Relaxed structures from a DFT study of the aqueous cleavage of the Si-O bond of Si(CH3)(OH)2-OSiH3 (a cluster model of a low-k organosilicate) by water (helped by NH4⁺); 3 further explicit waters

They can include metastable forms and fragments. Learned potentials proposed many of the starting structures.

The reactants' complex (1 C, 20 H, 1 N, 7 O and 2 Si atoms, charge +1, singlet), relaxed in B3LYP-D4 in a continuum of water:
31
pbc="F F F"
C -1.158 2.312 -2.148
Si -1.012 1.126 -0.75
O -0.859 -0.437 -1.269
O 0.3 1.549 0.159
O -2.349 1.128 0.19
Si -3.207 0.479 1.434
O 0.46 0.361 2.549
N -0.226 -2.468 0.603
O 1.363 -0.989 -2.664
O 2.255 -1.401 1.43
O 2.666 0.346 -0.64
H -0.249 2.278 -2.771
H -2.021 2.061 -2.784
H -1.283 3.343 -1.779
H -0.087 -0.642 -1.866
H 0.356 1.168 1.081
H -2.823 -0.94 1.639
H -2.942 1.244 2.675
H -4.648 0.561 1.099
H 1.176 -0.282 2.337
H 0.809 0.913 3.265
H 0.728 -2.2 0.935
H -0.874 -2.485 1.398
H -0.2 -3.396 0.169
H -0.548 -1.758 -0.093
H 1.976 -0.509 -2.058
H 1.442 -0.537 -3.518
H 2.58 -0.827 0.694
H 3.03 -1.853 1.796
H 3.436 0.928 -0.727
H 1.908 0.926 -0.389

The products' complex (1 C, 20 H, 1 N, 7 O and 2 Si atoms, charge +1, singlet), relaxed in B3LYP-D4 in a continuum of water:
31
pbc="F F F"
C 2.987 1.787 -1.802
Si 1.583 0.908 -1.002
O 0.612 0.267 -2.162
O 2.121 -0.231 0.041
O -1.287 -1.486 -1.166
Si -2.189 -2.578 -2.038
O 0.22 -1.957 0.96
N -1.971 0.785 0.477
O -0.857 -0.346 2.836
O 0.673 1.956 -0.056
O 0.83 1.768 2.725
H 3.658 2.219 -1.043
H 3.571 1.097 -2.431
H 2.618 2.606 -2.44
H -0.107 -0.348 -1.883
H 1.484 -0.898 0.4
H -2.882 -1.792 -3.082
H -3.177 -3.254 -1.162
H -1.314 -3.6 -2.664
H 0.466 -2.845 1.26
H -0.18 -1.49 1.739
H -1.164 1.399 0.27
H -1.828 0.384 1.426
H -1.969 0.009 -0.212
H -2.848 1.311 0.43
H -1.16 -0.575 3.727
H -0.208 0.4 2.936
H 1.751 1.576 2.959
H 0.482 2.839 -0.413
H 0.836 1.886 1.748
H -0.752 -1.797 -0.379

An intermediate (1 C, 20 H, 1 N, 7 O and 2 Si atoms, charge +1, singlet), relaxed in B3LYP-D4 in a continuum of water:
31
pbc="F F F"
C -1.431 2.296 -0.336
Si -0.651 0.588 -0.356
O -0.672 -0.44 1.029
O 0.194 0.035 -1.732
O -2.112 -0.226 -0.922
Si -2.731 -0.607 -2.374
O 1.215 -2.192 0.94
N 0.897 1.209 3.078
O 0.935 1.202 0.375
O 3.018 -0.413 0.76
O 0.753 -2.659 -1.548
H -0.701 3.119 -0.376
H -2.15 2.42 -1.16
H -1.997 2.407 0.605
H -1.487 -0.966 1.031
H 1.112 0.343 -1.763
H -2.082 -1.805 -2.975
H -2.608 0.508 -3.356
H -4.178 -0.915 -2.216
H 0.449 -1.524 1.086
H 0.47 -1.731 -1.747
H 0.006 1.572 3.433
H 0.906 1.249 2.011
H 1.003 0.236 3.384
H 1.665 1.769 3.466
H 2.317 0.266 0.532
H 1.197 2.068 0.032
H 2.049 -1.58 0.886
H 3.578 -0.495 -0.027
H -0.019 -3.214 -1.74
H 1.058 -2.52 -0.02

An intermediate (1 C, 20 H, 1 N, 7 O and 2 Si atoms, charge +1, singlet), relaxed in B3LYP-D4 in a continuum of water:
31
pbc="F F F"
C -2.119 0.919 0.631
Si -0.302 0.741 1.007
O 0.711 2.05 1.238
O 0.045 1.28 -0.961
O -0.403 0.345 2.678
Si -1.418 -0.214 3.822
O 0.411 -0.733 0.552
N 2.236 -1.214 -1.518
O 2.68 1.603 -1.747
O -0.998 -0.323 -2.849
O -1.147 -2.401 -1.079
H -2.503 1.827 1.127
H -2.358 0.988 -0.438
H -2.671 0.063 1.052
H 0.906 2.19 2.176
H -0.324 0.695 -1.679
H -0.654 -0.432 5.076
H -2.038 -1.505 3.416
H -2.513 0.754 4.099
H 0.604 -1.291 1.322
H -0.367 -0.555 -3.546
H 3.019 -1.812 -1.236
H 2.579 -0.261 -1.752
H 1.769 -1.625 -2.333
H 1.552 -1.114 -0.731
H 2.821 2.079 -2.582
H 0.982 1.467 -1.205
H -1.109 -1.147 -2.312
H 3.288 2.016 -1.113
H -0.651 -1.869 -0.418
H -2.029 -2.522 -0.696
